Relaxed crystal structures

PdSeO3 (P21/m), relaxed in r2SCAN+rVV10:
{"group": "P2_1/m", "cell": {"a": 3.87, "b": 6.385, "c": 6.113, "beta": 96.4}, "sites": [["Pd", "2a", 0, 0, 0], ["Se", "2e", 0.5624, 0.25, 0.3304], ["O", "2e", 0.7074, 0.25, 0.0589], ["O", "4f", 0.2966, 0.0395, 0.2901]]}

PdTeO3 (C2/m), relaxed in r2SCAN+rVV10:
{"group": "C2/m", "cell": {"a": 6.414, "b": 7.232, "c": 7.358, "beta": 117.2}, "sites": [["Pd", "4e", 0.25, 0.25, 0], ["Te", "4i", 0.1749, 0, 0.3614], ["O", "4i", 0.1202, 0, 0.8832], ["O", "8j", 0.1918, 0.3022, 0.7119]]}

TeO2 (Pma2), relaxed in r2SCAN+rVV10:
{"group": "Pma2", "cell": {"a": 5.742, "b": 5.191, "c": 3.654}, "sites": [["Te", "2c", 0.25, 0.1942, 0.231], ["O", "2a", 0, 0, -0.0192], ["O", "2c", 0.25, 0.4705, 0.9382]]}

MoO2(OH) (P1), relaxed in r2SCAN+rVV10:
{"group": "P1", "cell": {"a": 3.999, "b": 4.019, "c": 6.761, "alpha": 92.88, "beta": 105.63, "gamma": 92.15}, "sites": [["Mo", "1a", 0.121, 0.203, 0.148], ["Mo", "1a", 0.8286, 0.778, 0.8345], ["O", "1a", 0.9052, 0.2672, 0.8477], ["O", "1a", 0.0463, 0.7066, 0.1365], ["O", "1a", 0.5453, 0.2194, 0.1439], ["O", "1a", 0.4042, 0.7573, 0.8394], ["O", "1a", 0.1309, 0.2313, 0.4327], ["O", "1a", 0.8158, 0.7368, 0.5511], ["H", "1a", 0.0253, 0.4312, 0.4805], ["H", "1a", 0.9309, 0.9314, 0.5018]]}

AuVO3 (C2/m), relaxed in r2SCAN+rVV10:
{"group": "C2/m", "cell": {"a": 17.447, "b": 3.179, "c": 8.533, "beta": 143.43}, "sites": [["Au", "4i", 0.1283, 0, 0.2918], ["V", "4i", 0.1233, 0, -0.1193], ["O", "4i", 0.1874, 0, 0.164], ["O", "4i", -0.0351, 0, 0.6537], ["O", "4i", 0.3488, 0, 0.1679]]}

CuVO3 (Fmmm), relaxed in r2SCAN+rVV10:
{"group": "Fmmm", "cell": {"a": 3.609, "b": 10.19, "c": 15.959}, "sites": [["Cu", "8h", 0, 0.1553, 0], ["V", "8i", 0, 0, 0.171], ["O", "8i", 0, 0, 0.2947], ["O", "16m", 0, 0.1342, 0.1115]]}

PtSeO3 (C2/m), relaxed in r2SCAN+rVV10:
{"group": "C2/m", "cell": {"a": 6.776, "b": 6.977, "c": 6.961, "beta": 117.62}, "sites": [["Pt", "4e", 0.25, 0.25, 0], ["Se", "4i", 0.1756, 0, 0.3633], ["O", "4i", 0.1055, 0, 0.8617], ["O", "8j", 0.2234, 0.3054, 0.7057]]}

AuBO3 (C2/m), relaxed in r2SCAN:
{"group": "C2/m", "cell": {"a": 8.186, "b": 6.315, "c": 6.673, "beta": 132.64}, "sites": [["Au", "4e", 0.25, 0.25, 0], ["B", "4i", 0.1517, 0, 0.265], ["O", "4i", 0.0505, 0, 0.7822], ["O", "8j", 0.2756, 0.3059, 0.729]]}

AuGaO3 (Pmma), relaxed in r2SCAN+rVV10:
{"group": "Pmma", "cell": {"a": 7.786, "b": 3.125, "c": 5.337}, "sites": [["Au", "2c", 0, 0, 0.5], ["Ga", "2f", 0.25, 0.5, 0.0556], ["O", "2e", 0.25, 0, 0.8983], ["O", "4j", 0.0567, 0.5, 0.2765]]}
